Relaxed surfaces of InWO4 (Cmmm)

Miller indices refer to the conventional cell with roughly a = 6.8 Å, b = 6.9 Å, c = 3.3 Å. A slab's termination, or an adsorbate's site, needn't be the most stable one. Unless it was free, the lattice is the bulk crystal's, which may come from another functional.

A (010) slab with CO added as an adsorbate (CIn6O25W6, net moment 6 μB), relaxed in r2SCAN+U with the first 12 atoms held:
38
Lattice="6.4697 0 0 0 6.641 0 0 0 23.9679" pbc="T T F"
O 6.465 0.001 6.135
O 3.229 6.638 6.135
O 1.61 1.957 7.207
O 4.846 1.955 7.212
O 1.615 4.683 7.212
O 4.849 4.682 7.208
W 1.612 6.64 7.249
W 4.847 6.638 7.249
In 3.23 3.318 7.428
In 6.465 3.318 7.428
O 3.23 0.002 8.571
O 6.465 6.64 8.571
O 3.231 3.315 9.515
O 6.465 3.314 9.517
O 1.614 1.431 10.741
O 4.847 1.431 10.741
W 1.61 3.318 10.738
W 4.851 3.318 10.738
O 1.612 5.204 10.73
O 4.849 5.204 10.73
In 3.231 6.636 10.729
In 6.466 6.638 10.733
O 3.23 3.328 11.946
O 6.466 3.322 11.968
O 3.231 6.617 12.894
O 6.466 6.625 12.899
In 3.231 3.335 14.017
In 6.466 3.313 14.082
W 1.617 0.001 14.21
W 4.845 0 14.209
O 1.636 1.947 14.214
O 4.825 1.947 14.215
O 1.617 4.688 14.27
O 4.846 4.689 14.27
O 3.231 0.005 15.337
O 6.466 0.039 15.341
C 6.468 2.87 16.631
O 0.001 2.576 17.713

A (010) slab with H2O added as an adsorbate (H2In6O25W6, net moment 6 μB), relaxed in r2SCAN+U with the first 12 atoms held:
39
Lattice="6.4697 0 0 0 6.641 0 0 0 23.9679" pbc="T T F"
O 6.465 0.001 6.135
O 3.229 6.638 6.135
O 1.61 1.957 7.207
O 4.846 1.955 7.212
O 1.615 4.683 7.212
O 4.849 4.682 7.208
W 1.612 6.64 7.249
W 4.847 6.638 7.249
In 3.23 3.318 7.428
In 6.465 3.318 7.428
O 3.23 0.002 8.571
O 6.465 6.64 8.571
O 3.231 3.299 9.527
O 6.461 3.301 9.532
O 1.609 5.202 10.715
O 4.847 5.202 10.723
In 3.229 6.628 10.68
In 6.465 6.631 10.727
O 1.618 1.422 10.764
O 4.845 1.422 10.77
W 1.601 3.314 10.769
W 4.856 3.314 10.77
O 6.467 3.33 12.012
O 3.226 3.362 11.962
O 3.219 6.56 12.848
O 0.003 6.566 12.898
O 4.777 1.903 14.023
In 3.234 3.36 14.037
W 1.658 0.008 14.128
W 4.791 0.007 14.126
O 1.682 1.904 14.06
In 6.461 3.291 14.225
O 1.62 4.711 14.314
O 4.848 4.721 14.267
O 3.232 0.006 15.29
O 6.457 0.2 15.37
H 6.438 1.068 15.92
O 6.307 2.612 16.19
H 0.425 3.018 16.833

A (010) slab with H2O added as an adsorbate (H2In6O25W6, net moment 6 μB), relaxed in r2SCAN+U with the first 12 atoms held:
39
Lattice="6.4697 0 0 0 6.641 0 0 0 23.9679" pbc="T T F"
O 6.465 0.001 6.135
O 3.229 6.638 6.135
O 1.61 1.957 7.207
O 4.846 1.955 7.212
O 1.615 4.683 7.212
O 4.849 4.682 7.208
W 1.612 6.64 7.249
W 4.847 6.638 7.249
In 3.23 3.318 7.428
In 6.465 3.318 7.428
O 3.23 0.002 8.571
O 6.465 6.64 8.571
O 3.232 3.302 9.518
O 6.463 3.304 9.522
W 1.606 3.315 10.747
W 4.853 3.315 10.749
O 1.611 5.201 10.714
O 4.849 5.202 10.72
In 3.229 6.631 10.713
In 6.465 6.632 10.729
O 1.613 1.426 10.756
O 4.846 1.426 10.761
O 3.227 3.352 11.948
O 6.467 3.332 11.985
O 0.003 6.573 12.897
O 3.22 6.58 12.88
In 3.233 3.348 14.016
O 1.661 1.926 14.126
O 4.803 1.924 14.097
In 6.462 3.298 14.133
W 1.627 6.639 14.182
W 4.829 6.638 14.182
O 1.611 4.686 14.333
O 4.85 4.694 14.294
O 3.232 0.007 15.322
O 6.458 0.163 15.342
H 6.41 1.597 16.131
O 6.355 2.593 16.298
H 0.615 2.82 16.882
